Relaxed structures: Fm-3m LiCl(100) on Fm-3m Rb2TeCl6(100)

4 cells of LiCl(100) on 1 of Rb2TeCl6(100), with [01-1] along [011]; the film is strained by −0.2% and −0.2% in the plane and +0.4% along its normal. The learned potential PET-MAD placed the film on the substrate, for up to three pairs of terminations. DFT then relaxed up to 6 Å on each side of the interface, with the rest of the substrate held and the rest of the film rigid, and the same atoms of each slab alone.

The interface (56 Cl, 32 Li, 8 Rb and 4 Te atoms), relaxed in r2SCAN+rVV10:
100
Lattice="7.1728 0 0 0 7.1728 0 0 0 56" pbc="T T F"
Cl 3.582 3.591 7.46
Rb 3.583 0.004 8.059
Te 3.588 3.587 10.056
Cl 1.797 1.772 10.156
Cl 5.373 1.769 10.157
Cl 1.802 5.398 10.161
Cl 5.374 5.399 10.157
Rb 0.004 3.582 12.639
Cl 3.589 3.584 12.593
Cl 0 7.171 12.678
Rb 3.587 7.17 12.726
Te 0 0 15.23
Cl 1.796 1.796 15.23
Cl 5.376 1.796 15.23
Cl 1.796 5.376 15.23
Cl 5.376 5.376 15.23
Cl 0 0 17.77
Rb 3.586 0 17.766
Rb 0 3.586 17.766
Cl 3.586 3.586 17.761
Cl 1.79 1.79 20.302
Cl 5.383 1.79 20.302
Te 3.586 3.586 20.302
Cl 1.79 5.383 20.302
Cl 5.383 5.383 20.302
Rb 0.002 3.58 22.82
Cl 3.578 3.588 22.838
Cl 0.01 7.157 22.898
Rb 3.581 7.165 22.901
Cl 1.774 1.808 25.338
Cl 5.387 1.812 25.304
Cl 5.384 5.351 25.326
Cl 1.769 5.347 25.355
Te 7.164 7.167 25.398
Rb 7.147 3.562 27.558
Cl 7.124 0.022 28.013
Li 7.109 0.069 30.515
Cl 1.726 1.919 30.603
Cl 5.318 1.917 30.604
Cl 1.73 5.406 30.623
Cl 5.313 5.409 30.623
Li 3.521 0.075 30.722
Li 3.523 3.663 30.825
Li 7.104 3.673 30.988
Cl 3.52 0.079 33.195
Cl 7.107 0.077 33.183
Li 1.725 1.848 33.173
Li 5.316 1.847 33.173
Cl 3.521 3.66 33.246
Li 1.727 5.477 33.175
Li 5.314 5.478 33.174
Cl 7.107 3.661 33.294
Li 3.52 0.076 35.768
Li 7.106 0.076 35.768
Cl 1.726 1.869 35.768
Cl 5.313 1.869 35.768
Li 3.52 3.662 35.768
Li 7.106 3.662 35.768
Cl 1.726 5.456 35.768
Cl 5.313 5.456 35.768
Cl 3.52 0.076 38.319
Cl 7.106 0.076 38.319
Li 1.726 1.869 38.319
Li 5.313 1.869 38.319
Cl 3.52 3.662 38.319
Cl 7.106 3.662 38.319
Li 1.726 5.456 38.319
Li 5.313 5.456 38.319
Li 3.52 0.076 40.869
Li 7.106 0.076 40.869
Cl 1.726 1.869 40.869
Cl 5.313 1.869 40.869
Li 3.52 3.662 40.869
Li 7.106 3.662 40.869
Cl 1.726 5.456 40.869
Cl 5.313 5.456 40.869
Cl 3.52 0.076 43.419
Cl 7.106 0.076 43.419
Li 1.726 1.869 43.419
Li 5.313 1.869 43.419
Cl 3.52 3.662 43.419
Cl 7.106 3.662 43.419
Li 1.726 5.456 43.419
Li 5.313 5.456 43.419
Cl 1.726 1.867 45.942
Cl 5.313 1.867 45.942
Cl 1.726 5.453 45.942
Cl 5.313 5.453 45.942
Li 3.528 0.082 46.008
Li 7.115 0.082 46.008
Li 3.528 3.668 46.008
Li 7.115 3.668 46.008
Li 1.729 1.872 48.375
Li 5.316 1.872 48.375
Li 1.729 5.458 48.375
Li 5.316 5.458 48.375
Cl 3.523 0.073 48.551
Cl 7.109 0.073 48.551
Cl 3.523 3.66 48.551
Cl 7.109 3.66 48.551

The strained slab of Fm-3m LiCl(100) alone (32 Cl and 32 Li atoms), relaxed in r2SCAN+rVV10:
64
Lattice="7.1728 0 0 0 7.1728 0 0 0 32" pbc="T T F"
Cl 1.72 1.85 7.044
Cl 5.309 1.874 7.043
Cl 1.727 5.436 7.043
Cl 5.311 5.461 7.044
Li 3.514 0.073 7.23
Li 7.091 0.087 7.23
Li 3.51 3.664 7.228
Li 7.104 3.664 7.232
Li 1.718 1.862 9.575
Li 5.304 1.872 9.579
Li 1.721 5.448 9.572
Li 5.307 5.458 9.572
Cl 3.518 0.072 9.651
Cl 7.103 0.072 9.651
Cl 3.518 3.656 9.652
Cl 7.105 3.658 9.652
Li 3.517 0.073 12.174
Li 7.103 0.073 12.174
Cl 1.723 1.866 12.174
Cl 5.31 1.866 12.174
Li 3.517 3.66 12.174
Li 7.103 3.66 12.174
Cl 1.723 5.453 12.174
Cl 5.31 5.453 12.174
Cl 3.517 0.073 14.724
Cl 7.103 0.073 14.724
Li 1.723 1.866 14.724
Li 5.31 1.866 14.724
Cl 3.517 3.66 14.724
Cl 7.103 3.66 14.724
Li 1.723 5.453 14.724
Li 5.31 5.453 14.724
Li 3.517 0.073 17.275
Li 7.103 0.073 17.275
Cl 1.723 1.866 17.275
Cl 5.31 1.866 17.275
Li 3.517 3.66 17.275
Li 7.103 3.66 17.275
Cl 1.723 5.453 17.275
Cl 5.31 5.453 17.275
Cl 3.517 0.073 19.825
Cl 7.103 0.073 19.825
Li 1.723 1.866 19.825
Li 5.31 1.866 19.825
Cl 3.517 3.66 19.825
Cl 7.103 3.66 19.825
Li 1.723 5.453 19.825
Li 5.31 5.453 19.825
Cl 1.723 1.864 22.348
Cl 5.31 1.864 22.348
Cl 1.723 5.45 22.348
Cl 5.31 5.45 22.348
Li 3.525 0.079 22.414
Li 7.112 0.079 22.414
Li 3.525 3.665 22.414
Li 7.112 3.665 22.414
Li 1.726 1.869 24.78
Li 5.313 1.869 24.78
Li 1.726 5.455 24.78
Li 5.313 5.455 24.78
Cl 3.52 0.07 24.957
Cl 7.106 0.07 24.957
Cl 3.52 3.657 24.957
Cl 7.106 3.657 24.957
